Relaxed structures from a DFT study of interstitial C near the interface of SiO2 on 4H-SiC(11-20)

They can include metastable forms and reference structures, such as a clean host or a free molecule. Learned potentials proposed many of the starting structures, and made any amorphous part.

A periodic cell (C81H4O57Si106, charge -2), relaxed in HSE06:
248
Lattice="10.6618 0 0 0 10.0772 0 0.455 0.5969 26.1351" pbc="T T T"
C 8.105 2.113 0.542
Si 2.803 0.149 0.625
C 2.834 2.071 0.586
C 6.419 9.519 0.637
Si 8.121 0.212 0.735
Si 4.576 5.183 0.724
C 4.555 7.074 0.671
Si 6.346 7.62 0.679
Si 1.031 2.638 0.765
Si 6.336 2.73 0.778
C 0.942 4.536 0.788
C 6.344 4.599 0.831
Si 9.928 5.356 0.796
C 10.053 7.224 0.752
C 1.078 9.515 0.752
Si 1.176 7.674 0.9
Si 9.027 2.736 2.145
Si 0.132 0.181 2.227
Si 5.455 0.155 2.173
Si 3.701 2.672 2.186
C 3.691 4.557 2.245
C 7.279 7.115 2.232
Si 9.054 7.78 2.241
C 3.679 9.623 2.198
C 9.022 9.667 2.243
C 5.466 2.044 2.265
C 0.128 2.066 2.265
C 9.035 4.628 2.276
Si 1.918 5.17 2.295
Si 7.257 5.232 2.318
Si 3.725 7.718 2.255
C 1.99 7.041 2.381
Si 2.807 0.182 3.749
C 2.8 2.074 3.74
C 8.14 2.104 3.725
C 6.364 9.632 3.73
Si 8.135 0.211 3.768
Si 1.019 2.695 3.798
Si 6.357 2.697 3.787
C 1.025 4.578 3.825
C 6.357 4.587 3.818
Si 4.585 5.214 3.785
Si 9.919 5.229 3.812
C 4.621 7.114 3.776
C 9.925 7.13 3.783
Si 1.044 7.735 3.829
Si 6.388 7.747 3.77
C 1.035 9.626 3.764
Si 0.142 0.192 5.312
Si 5.473 0.19 5.287
C 0.136 2.083 5.328
C 5.471 2.083 5.315
Si 3.692 2.706 5.294
Si 9.025 2.717 5.299
C 3.697 4.596 5.317
C 9.029 4.604 5.331
Si 1.923 5.226 5.348
Si 7.253 5.231 5.34
C 1.933 7.122 5.348
C 7.265 7.127 5.306
Si 3.709 7.746 5.309
Si 9.035 7.757 5.315
C 3.698 9.636 5.285
C 9.023 9.649 5.3
Si 2.809 0.199 6.832
Si 8.139 0.206 6.844
C 2.804 2.093 6.829
C 8.136 2.099 6.839
C 4.597 7.131 6.833
C 9.927 7.138 6.837
Si 6.371 7.758 6.841
C 1.032 9.647 6.845
C 6.364 9.647 6.823
Si 1.027 2.718 6.871
Si 6.359 2.718 6.858
C 1.034 4.607 6.877
C 6.364 4.607 6.863
Si 4.589 5.236 6.857
Si 9.921 5.241 6.865
Si 1.04 7.757 6.872
Si 5.475 0.208 8.372
Si 10.803 0.211 8.394
C 5.472 2.102 8.387
C 10.801 2.106 8.407
Si 3.693 2.724 8.376
Si 9.025 2.732 8.398
C 3.701 4.612 8.385
C 9.034 4.618 8.385
Si 1.926 5.245 8.422
Si 7.259 5.246 8.4
C 1.933 7.141 8.395
C 7.264 7.141 8.363
Si 3.707 7.762 8.37
Si 9.038 7.769 8.373
C 3.699 9.651 8.355
C 9.027 9.66 8.373
C 2.802 2.104 9.893
C 8.136 2.117 9.934
Si 6.362 2.738 9.94
C 6.373 4.624 9.928
Si 4.595 5.248 9.93
Si 9.926 5.256 9.931
C 4.605 7.141 9.879
C 9.934 7.152 9.878
Si 1.042 7.771 9.937
Si 6.38 7.771 9.904
C 1.03 9.667 9.922
C 6.365 9.662 9.896
Si 2.807 10.289 9.898
Si 8.139 10.302 9.922
Si 1.026 2.739 9.965
C 1.041 4.626 9.96
Si 3.688 2.736 11.432
C 9.058 4.633 11.448
C 7.294 7.158 11.412
Si 3.712 7.763 11.411
Si 9.065 7.797 11.42
C 3.702 9.655 11.406
C 9.027 9.689 11.442
Si 5.468 10.309 11.436
C 5.469 2.12 11.469
C 10.795 2.136 11.516
Si 9.026 2.755 11.496
C 3.7 4.614 11.453
Si 1.934 5.261 11.528
Si 7.285 5.26 11.471
C 1.943 7.153 11.457
Si 10.802 10.311 11.478
C 2.754 2.093 12.896
C 4.655 7.095 12.863
C 9.976 7.175 12.886
Si 6.391 7.803 12.924
C 6.346 9.697 12.947
Si 2.79 10.293 12.933
Si 6.367 2.749 13.038
C 6.381 4.626 12.996
Si 4.616 5.215 12.995
Si 9.973 5.316 13.01
Si 1.08 7.792 13.026
C 1.027 9.672 12.995
Si 8.133 10.271 13.021
C 8.141 2.139 13.062
Si 1.033 2.782 13.086
C 1.099 4.683 13.131
Si 3.598 2.672 14.414
C 7.224 7.227 14.448
Si 3.863 7.748 14.364
C 3.761 9.601 14.376
C 5.38 2.099 14.539
Si 9.043 2.932 14.527
C 9.014 4.844 14.51
Si 7.254 5.384 14.501
Si 9.065 7.555 14.502
C 9.026 9.499 14.472
Si 10.7 10.243 14.505
Si 5.478 10.284 14.524
C 10.747 2.077 14.596
C 3.777 4.565 14.564
C 2.083 7.292 14.57
Si 2.035 5.392 14.722
C 9.635 6.007 15.393
H 8.546 9.876 15.383
H 2.912 2.192 15.622
O 3.067 9.729 15.628
O 4.753 7.369 15.706
O 5.541 2.742 15.827
O 6.211 9.541 15.792
O 6.409 5.099 15.873
Si 6.302 7.891 15.932
O 0.569 9.517 15.866
O 0.473 2.372 15.972
Si 5.003 4.314 15.988
Si 1.899 8.601 15.983
O 8.59 2.503 16.055
O 1.462 5.003 16.179
Si 10.662 5.575 16.776
Si 9.899 2.746 17.014
O 4.352 4.533 17.438
O 6.929 7.548 17.39
O 2.165 8.102 17.441
O 10.075 4.241 17.545
O 10.912 6.722 17.848
O 9.762 1.846 18.333
Si 1.389 7.527 18.823
Si 7.01 8.094 18.927
Si 4.481 4.156 18.994
O 5.575 8.814 19.125
O 8.376 8.959 19.077
O 4.083 2.615 19.231
O 0.447 8.806 19.331
O 6.034 4.311 19.412
O 3.01 7.727 19.56
O 3.504 10.242 19.631
Si 9.341 2.04 19.878
O 3.57 5.086 19.911
Si 4.135 8.794 19.889
O 7.795 2.476 20.032
O 1.191 6.343 20.029
Si 9.713 9.165 20.005
O 7.145 7.026 20.14
Si 3.292 1.617 20.205
O 1.735 2.013 20.256
O 9.627 0.613 20.537
Si 6.885 3.661 20.615
O 10.171 3.13 20.735
Si 2.375 5.663 20.849
Si 0.989 2.947 21.334
O 7.727 4.831 21.329
O 9.62 8.364 21.408
O 4.516 8.586 21.468
O 1.706 4.354 21.566
Si 7.148 6.311 21.582
O 3.76 1.695 21.756
O 5.888 3.137 21.757
O 3.029 6.468 22.116
O 5.644 6.306 22.186
Si 4.378 7.293 22.41
Si 5.003 2.154 22.644
O 0.999 2.231 22.819
O 8.057 6.959 22.767
Si 8.939 8.309 22.84
O 5.877 0.878 23.054
O 7.96 9.534 23.213
O 4.416 7.829 23.946
Si 7.178 0.64 23.963
O 8.068 2 23.971
O 4.514 2.889 24
O 10.1 8.254 23.989
O 10.042 3.743 24.075
Si 0.86 3.098 24.166
O 2.215 3.995 24.38
O 7.602 4.541 24.471
Si 8.647 3.281 24.765
Si 3.648 3.647 25.11
Si 3.964 8.331 25.387
Si 10.298 8.968 25.411
O 6.476 10.48 25.435
O 4.332 5.067 25.547
Si 7.78 5.786 25.52
O 7.458 7.406 25.497
O 0.968 9.94 25.544
O 3.869 9.969 25.495
O 9.155 10.107 25.559
O 0.761 2.44 25.655
H 6.015 2.895 25.747
O 9.388 5.646 25.697
O 2.474 7.735 25.728
H 1.92 5.529 26.05

A periodic cell (C161H8O114Si212, charge +2), relaxed in HSE06:
495
Lattice="10.6618 10.0772 0 -10.6618 10.0772 0 0.455 0.5969 26.1351" pbc="T T T"
C -2.56 12.191 0.547
C 8.105 12.192 0.543
C -4.25 9.522 0.635
C 6.416 9.52 0.623
Si -7.858 10.23 0.632
Si 2.799 10.228 0.634
C -7.83 12.154 0.593
C 2.827 12.151 0.594
Si 4.574 5.191 0.746
C -6.112 7.076 0.671
C 4.554 7.077 0.687
Si -4.321 7.622 0.677
Si 6.344 7.621 0.681
Si -2.548 10.289 0.739
Si 8.117 10.288 0.731
Si 4.57 15.266 0.737
Si 1.028 2.634 0.773
C 0.936 4.53 0.792
C -4.328 4.595 0.837
Si -0.739 5.351 0.803
C -0.61 7.219 0.763
C -9.579 9.514 0.764
C 1.079 9.512 0.763
Si 1.023 12.71 0.776
Si -4.332 12.805 0.788
Si 6.331 12.803 0.782
C 0.934 14.606 0.792
C -4.326 14.673 0.843
Si -0.739 15.43 0.803
C -0.61 17.299 0.757
Si 1.175 7.669 0.908
Si 1.177 17.747 0.904
Si -1.64 2.727 2.145
Si -1.641 12.805 2.148
Si 0.127 0.17 2.231
C -3.39 7.106 2.234
C 7.274 7.107 2.238
Si -1.615 7.77 2.247
C -6.987 9.614 2.206
C 3.673 9.615 2.209
C -1.646 9.656 2.247
C 9.016 9.657 2.243
Si -5.214 10.223 2.176
Si 0.126 10.246 2.233
Si 5.448 10.224 2.168
Si -6.963 12.742 2.192
Si 3.697 12.742 2.191
Si -1.613 17.848 2.245
C 0.121 2.054 2.266
C 3.685 4.548 2.259
C -1.635 4.617 2.283
Si -3.412 5.223 2.32
Si 1.913 5.159 2.298
Si -6.943 7.711 2.257
Si 3.72 7.712 2.267
C -5.201 12.111 2.272
C 0.119 12.13 2.27
C 5.46 12.111 2.268
C 3.683 14.625 2.253
C -1.634 14.695 2.284
Si 1.912 15.236 2.297
Si -3.409 15.301 2.325
C 1.986 7.029 2.389
C 1.986 17.105 2.385
C -4.305 9.613 3.737
C 6.356 9.614 3.733
C -7.869 12.133 3.746
C 2.792 12.133 3.746
C -2.529 12.163 3.73
C 8.132 12.162 3.726
Si 1.012 2.676 3.793
C -4.314 4.568 3.822
C 1.016 4.558 3.826
Si -0.75 5.21 3.811
Si 4.579 5.197 3.791
C -6.048 7.096 3.782
C -0.744 7.111 3.794
C 4.615 7.096 3.791
Si -4.283 7.729 3.77
Si 1.036 7.717 3.83
Si 6.381 7.73 3.773
C -9.634 9.606 3.77
C 1.028 9.606 3.774
Si -7.862 10.241 3.751
Si 2.8 10.242 3.754
Si -2.536 10.271 3.767
Si 8.126 10.27 3.764
Si -4.311 12.757 3.789
Si 1.012 12.754 3.796
Si 6.35 12.756 3.785
C -4.313 14.647 3.827
C 1.016 14.634 3.827
Si -0.75 15.288 3.814
Si 4.577 15.273 3.786
C -0.745 17.189 3.794
Si 1.036 17.794 3.828
Si 0.132 0.164 5.305
C 0.126 2.054 5.325
Si -1.646 2.689 5.288
C -1.645 4.575 5.334
C 3.688 4.57 5.326
Si -3.42 5.204 5.335
Si 1.915 5.199 5.337
C -3.407 7.1 5.315
C 7.255 7.101 5.321
Si -6.962 7.72 5.306
Si -1.639 7.731 5.316
Si 3.701 7.721 5.314
C -6.973 9.609 5.295
C -1.648 9.621 5.308
C 3.688 9.609 5.301
C 9.013 9.621 5.304
Si -5.199 10.241 5.285
Si 0.132 10.243 5.309
Si 5.463 10.241 5.284
C -5.2 12.133 5.322
C 0.127 12.132 5.33
C 5.461 12.132 5.319
Si -6.977 12.756 5.29
Si -1.645 12.768 5.292
Si 3.684 12.757 5.29
C 3.686 14.646 5.322
C -1.643 14.654 5.339
Si -3.418 15.283 5.34
Si 1.914 15.277 5.338
Si -1.637 17.808 5.319
C 1.926 7.094 5.355
C 1.924 17.171 5.353
C -6.076 7.096 6.842
Si -4.304 7.724 6.837
Si 6.36 7.725 6.845
C -9.641 9.611 6.848
C -4.31 9.612 6.834
C 6.349 9.612 6.835
Si -7.864 10.24 6.83
Si -2.536 10.248 6.837
Si 2.797 10.242 6.835
Si 8.125 10.246 6.835
C -7.868 12.135 6.833
C -2.537 12.14 6.84
C 2.793 12.134 6.835
C 8.122 12.138 6.835
Si 6.347 12.76 6.848
Si 4.578 15.279 6.849
Si 1.017 2.679 6.851
C -4.311 4.571 6.867
C 1.022 4.569 6.869
Si -0.752 5.204 6.853
Si 4.581 5.202 6.853
C -0.745 7.101 6.854
C 4.587 7.097 6.855
Si 1.027 7.724 6.861
C 1.021 9.612 6.856
Si -4.313 12.76 6.852
Si 1.017 12.761 6.857
C -4.309 14.649 6.872
C 1.022 14.647 6.874
Si -0.751 15.284 6.86
C -0.747 17.179 6.858
Si 1.029 17.8 6.865
C 0.122 2.057 8.393
Si -1.653 2.682 8.371
C -1.644 4.571 8.385
C 3.69 4.57 8.393
Si -3.418 5.203 8.386
Si 1.916 5.196 8.388
C -3.411 7.098 8.377
C 1.924 7.095 8.397
C 7.248 7.1 8.389
Si -6.967 7.719 8.367
Si -1.643 7.727 8.37
Si 3.697 7.722 8.377
C -6.976 9.608 8.372
C -1.647 9.615 8.382
C 3.683 9.609 8.386
C 9.011 9.613 8.377
Si -5.202 10.241 8.369
Si 5.459 10.244 8.37
Si 0.125 10.25 8.382
C -5.204 12.136 8.393
C 0.125 12.14 8.405
C 5.455 12.135 8.391
Si -6.98 12.756 8.365
Si -1.65 12.766 8.378
Si 3.68 12.76 8.366
C 3.688 14.646 8.389
C -1.642 14.652 8.395
Si -3.415 15.282 8.393
Si 1.915 15.281 8.396
C 1.92 17.174 8.397
Si -1.638 17.802 8.384
Si 0.127 20.317 8.377
Si 1.009 2.67 9.925
C -4.305 4.571 9.927
C 1.024 4.564 9.926
Si -0.751 5.197 9.901
Si 4.586 5.198 9.919
C -6.069 7.092 9.892
C -0.741 7.097 9.909
C 4.586 7.095 9.922
Si -4.301 7.724 9.899
Si 1.018 7.731 9.889
Si 6.364 7.726 9.913
C -9.646 9.61 9.918
C -4.313 9.613 9.914
C 1.013 9.619 9.94
C 6.34 9.614 9.918
Si -7.869 10.232 9.904
Si -2.542 10.248 9.907
Si 2.791 10.247 9.912
Si 8.12 10.241 9.904
C -7.876 12.129 9.896
C -2.543 12.14 9.923
C 2.786 12.134 9.904
C 8.111 12.134 9.913
Si -4.319 12.759 9.927
Si 1.014 12.771 9.935
Si 6.34 12.761 9.923
C -4.304 14.649 9.936
C 1.028 14.654 9.941
Si -0.747 15.284 9.916
Si 4.583 15.278 9.914
C -0.743 17.177 9.922
Si 1.033 17.799 9.921
Si -1.668 2.673 11.44
C -1.634 4.564 11.434
Si -3.41 5.2 11.447
Si 1.924 5.169 11.444
C -3.385 7.096 11.432
C 1.927 7.088 11.447
Si -6.951 7.707 11.416
Si -1.638 7.733 11.416
Si 3.702 7.724 11.432
C -6.974 9.592 11.442
C 9.001 9.611 11.442
Si -5.213 10.243 11.445
Si 5.447 10.259 11.445
Si -6.992 12.739 11.419
Si 3.668 12.767 11.423
Si 0.116 20.306 11.446
C 0.094 2.041 11.472
C 3.694 4.561 11.462
C 7.264 7.099 11.453
C -1.65 9.619 11.454
C 3.673 9.605 11.475
Si 0.109 10.283 11.456
C -5.217 12.138 11.475
C 5.441 12.145 11.476
C 0.111 12.166 11.504
Si -1.664 12.772 11.453
C 3.697 14.643 11.457
C -1.632 14.657 11.455
Si -3.409 15.279 11.459
Si 1.931 15.295 11.466
C 1.934 17.182 11.453
Si -1.614 17.806 11.454
Si 0.931 7.811 12.797
Si -0.728 5.187 12.937
C -6.001 7.04 12.89
Si -4.269 7.734 12.947
C -7.926 12.076 12.891
C 2.728 12.131 12.914
Si 0.996 2.628 13.003
C 1.046 4.511 12.976
C -4.278 4.577 13.009
Si 4.594 5.134 13.006
C -0.725 7.087 12.979
C 4.61 7.05 12.955
Si 6.399 7.75 12.962
C -4.34 9.62 12.979
C 1.001 9.634 13.044
C 6.311 9.635 12.981
Si -7.891 10.198 12.968
Si -2.57 10.227 12.986
Si 8.098 10.227 12.97
Si 2.773 10.271 12.987
C -2.575 12.126 12.989
C 8.08 12.123 12.985
Si -4.329 12.754 13.023
Si 1.011 12.839 13.036
Si 6.33 12.777 13.02
C -4.29 14.65 13.018
C 1.08 14.72 13.04
Si 4.602 15.246 12.993
Si -0.719 15.317 12.964
C -0.711 17.194 12.998
Si 1.078 17.816 13.001
C 0.998 19.689 12.991
C 2.119 6.804 14.317
Si -1.682 2.72 14.43
Si -6.793 7.679 14.39
Si -7.062 12.566 14.412
Si 3.566 12.721 14.427
Si -1.705 12.848 14.432
C -1.618 4.608 14.461
Si 1.992 4.952 14.494
Si -3.374 5.303 14.486
C -3.382 7.164 14.501
C 7.252 7.175 14.517
Si -1.632 7.7 14.522
Si 4.012 7.795 14.476
C -6.938 9.521 14.477
C -1.644 9.556 14.483
C 3.73 9.617 14.537
C 8.988 9.558 14.454
Si 0.006 10.329 14.515
C 0.043 12.201 14.546
C -1.644 14.716 14.476
Si -3.392 15.389 14.499
C 2.084 17.296 14.522
Si -1.635 17.783 14.519
Si 0.039 20.279 14.494
C 0.057 2.019 14.566
C 3.747 4.392 14.568
Si -5.199 10.196 14.565
Si 5.506 10.274 14.561
C -5.269 12.083 14.553
C 5.354 12.151 14.558
C 3.732 14.606 14.576
Si 1.992 15.424 14.59
C 1.956 7.777 15.055
H -2.169 9.916 15.376
H 8.51 9.946 15.36
H -7.756 12.086 15.621
H 2.858 12.263 15.631
O -5.888 7.266 15.723
O 0.998 5.051 15.758
O -0.881 6.929 15.81
O 4.774 7.347 15.829
O -7.592 9.48 15.783
O -4.443 9.461 15.821
O 6.23 9.508 15.821
O 5.481 12.795 15.847
O -4.277 15.094 15.841
O 0.956 15.171 15.814
O -0.971 17.018 15.848
O 0.57 19.544 15.845
O 0.358 2.45 15.938
O -4.22 5.023 15.85
Si -0.623 5.308 15.876
O 3.226 9.881 15.893
O 0.336 12.603 15.921
O -5.15 12.722 15.851
Si -0.649 15.413 15.912
Si -4.358 7.82 15.984
Si 6.358 7.872 16.013
O 0.579 9.937 16.01
O -2.191 12.425 15.956
O 8.477 12.426 15.959
Si -5.668 14.285 15.999
Si 4.991 14.384 15.986
Si 1.795 18.49 15.958
Si 1.874 9.097 16.333
Si -0.942 2.81 16.926
Si -0.96 12.911 16.927
O -1.003 4.435 17.187
O -1.067 14.525 17.209
O 1.666 17.704 17.345
O 4.332 4.548 17.408
O -3.712 7.514 17.44
O 4.358 14.697 17.417
O 6.991 7.545 17.455
O 1.757 8.103 17.547
O -0.934 2.089 18.328
O -0.902 12.156 18.317
Si -3.507 8.146 18.94
Si 1.742 17.882 18.95
Si 7.205 8.163 18.961
O -2.052 8.882 19.001
O 8.632 8.928 18.999
Si -6.145 14.364 18.992
Si 4.542 14.374 18.986
Si 1.734 7.985 19.177
O -7.345 8.053 19.205
O -4.814 9.083 19.156
O 5.876 9.064 19.182
O -6.553 12.857 19.305
O 3.925 12.936 19.286
O 6.109 14.369 19.34
O -4.605 14.554 19.404
O 0.646 19.004 19.357
O 3.315 8.087 19.466
O 0.618 9.083 19.551
O 3.789 10.485 19.649
O -6.993 10.434 19.677
O 3.591 5.293 19.81
O 1.409 16.557 19.823
Si -1.313 2.144 19.901
O 1.345 6.589 19.881
Si -6.263 9.037 19.876
Si -1.359 12.266 19.87
O 3.768 15.444 19.882
Si 4.474 9.087 19.975
O -2.901 12.679 19.979
Si -0.794 19.322 20.024
Si -0.902 9.289 20.09
O 7.794 12.547 20.114
O 1.76 2.129 20.243
O -3.486 7.1 20.158
O 7.248 7.115 20.169
Si -7.334 11.854 20.275
Si 3.301 11.856 20.278
O 1.702 12.031 20.286
O -1.127 10.818 20.497
O 9.746 10.782 20.46
Si -3.795 13.848 20.62
Si 6.886 13.771 20.629
O -0.482 3.254 20.714
O -0.48 13.322 20.706
Si 2.423 5.769 20.805
Si 2.476 15.792 20.785
Si 0.994 3.057 21.32
O -2.93 4.878 21.303
Si 0.989 13.065 21.309
O -2.905 14.973 21.337
O -6.067 8.643 21.425
O 1.78 14.468 21.366
O -0.916 18.528 21.412
O 1.677 4.512 21.46
O -1.001 8.467 21.452
O 4.698 8.729 21.525
Si -3.501 6.353 21.595
Si -3.454 16.456 21.609
O -4.802 13.305 21.732
O 5.836 13.304 21.736
O -6.928 11.909 21.829
O 3.729 11.898 21.827
O 3.065 6.669 21.988
O 3.011 16.694 22.02
O -5.016 6.355 22.169
O 5.683 6.382 22.159
Si -6.261 7.365 22.397
Si 4.451 7.397 22.419
O -2.569 6.989 22.749
Si -5.634 12.321 22.683
Si 5.022 12.307 22.688
O -2.522 17.103 22.75
O 1.018 2.349 22.781
O 0.994 12.408 22.793
Si -1.653 18.458 22.84
Si -1.719 8.35 22.883
O -4.764 11.027 23.029
O 5.913 11.024 23.021
O -2.721 9.559 23.209
O 8 9.594 23.154
O -6.266 7.883 23.921
O 4.419 7.859 23.955
O -0.553 8.268 24.005
Si -3.484 10.754 23.973
Si 7.204 10.751 23.953
O -2.577 12.099 23.968
O 8.095 12.105 23.964
O -6.093 13.044 24.037
O 4.556 13.018 24.045
O -0.512 18.373 23.985
O -0.614 3.779 24.079
O -0.623 13.854 24.083
Si 0.867 3.148 24.178
Si 0.856 13.218 24.182
O 2.235 4.027 24.365
O 2.226 14.095 24.36
O -3.064 4.555 24.467
O -3.069 14.634 24.47
Si -2.006 3.307 24.778
Si -2.015 13.38 24.78
Si 3.651 3.679 25.139
Si 3.642 13.749 25.138
Si -6.705 8.344 25.392
Si 3.964 8.341 25.413
Si -0.364 8.975 25.437
O -4.191 10.497 25.432
O 6.488 10.474 25.408
Si -0.354 19.059 25.429
Si -2.892 5.788 25.532
O -3.213 7.408 25.49
O 7.445 7.407 25.492
O -6.792 9.98 25.498
O 3.875 9.977 25.505
Si -2.893 15.866 25.536
O 0.774 2.451 25.641
O 4.316 5.104 25.565
O 0.965 9.945 25.558
O -1.514 10.109 25.56
O 9.151 10.109 25.551
O 0.766 12.525 25.647
O 4.312 15.174 25.558
O 0.97 20.032 25.56
O -1.285 5.645 25.708
O 2.475 7.738 25.73
O -1.286 15.724 25.709
O 2.471 17.817 25.724
H -4.652 12.972 25.758
H 6.014 12.962 25.753
H 1.914 5.529 26.057
H 1.913 15.603 26.057
